Relaxed point defects in Sn2Co2Mn2RhNi (R3m)

Each is one defect in a periodic cell, named by the atoms that it adds and removes. Nearby atoms may have rearranged, and its site needn't be the most stable one. Unless it was free, the lattice is the bulk crystal's, which may come from another functional.

One Co vacancy (Co13Mn14Ni7Rh7Sn14, net moment 74.8 μB), relaxed in r2SCAN:
55
Lattice="-2.1498 -6.2058 7.0372 -6.4493 -1.2412 -7.0372 4.2995 -4.9646 -7.0372" pbc="T T T"
Co -2.15 -6.206 -11.406
Ni -2.142 -8.683 -9.666
Ni -4.299 -4.974 -9.666
Ni -0.008 -4.961 -9.666
Mn -2.15 -6.206 -8.798
Co 0.01 -7.466 -7.913
Co -4.321 -7.446 -7.913
Co -2.139 -3.705 -7.913
Sn -2.17 -8.678 -7.052
Sn -4.28 -4.952 -7.052
Sn 0.001 -4.988 -7.052
Rh -4.34 -9.915 -6.152
Rh 2.157 -6.248 -6.152
Rh -4.267 -2.455 -6.152
Rh -2.15 -6.206 -6.09
Mn -2.163 -11.158 -5.231
Mn 0.004 -7.45 -5.226
Mn -4.304 -7.449 -5.226
Mn -6.432 -3.719 -5.231
Mn -2.149 -3.719 -5.226
Mn 2.145 -3.741 -5.231
Co -2.159 -8.667 -4.355
Co -4.276 -4.967 -4.355
Co -0.014 -4.984 -4.355
Sn -4.31 -9.931 -3.483
Sn 0 -9.929 -3.469
Sn -6.449 -6.207 -3.469
Sn 2.156 -6.214 -3.483
Sn -4.295 -2.473 -3.483
Sn -0.001 -2.482 -3.469
Sn -2.15 -6.206 -3.366
Ni -4.324 -7.466 -2.661
Ni 0.029 -7.459 -2.661
Ni -2.154 -3.693 -2.661
Mn -6.449 -8.688 -1.781
Mn -2.15 -8.679 -1.768
Mn 2.149 -8.688 -1.781
Mn -4.291 -4.97 -1.768
Mn -0.008 -4.969 -1.768
Mn -2.15 -1.242 -1.781
Co -0.006 -9.918 -0.871
Co -6.436 -6.206 -0.871
Co -0.007 -2.493 -0.871
Sn -4.211 -7.395 -0.062
Sn -0.09 -7.396 -0.062
Sn -2.149 -3.827 -0.062
Rh -2.149 -8.726 0.921
Rh -4.333 -4.946 0.921
Rh 0.033 -4.945 0.921
Mn -2.15 -6.206 1.791
Co -0.011 -7.451 2.644
Co -4.297 -7.436 2.644
Co -2.141 -3.731 2.644
Ni -2.15 -6.206 4.407
Sn -2.15 -6.206 7.018
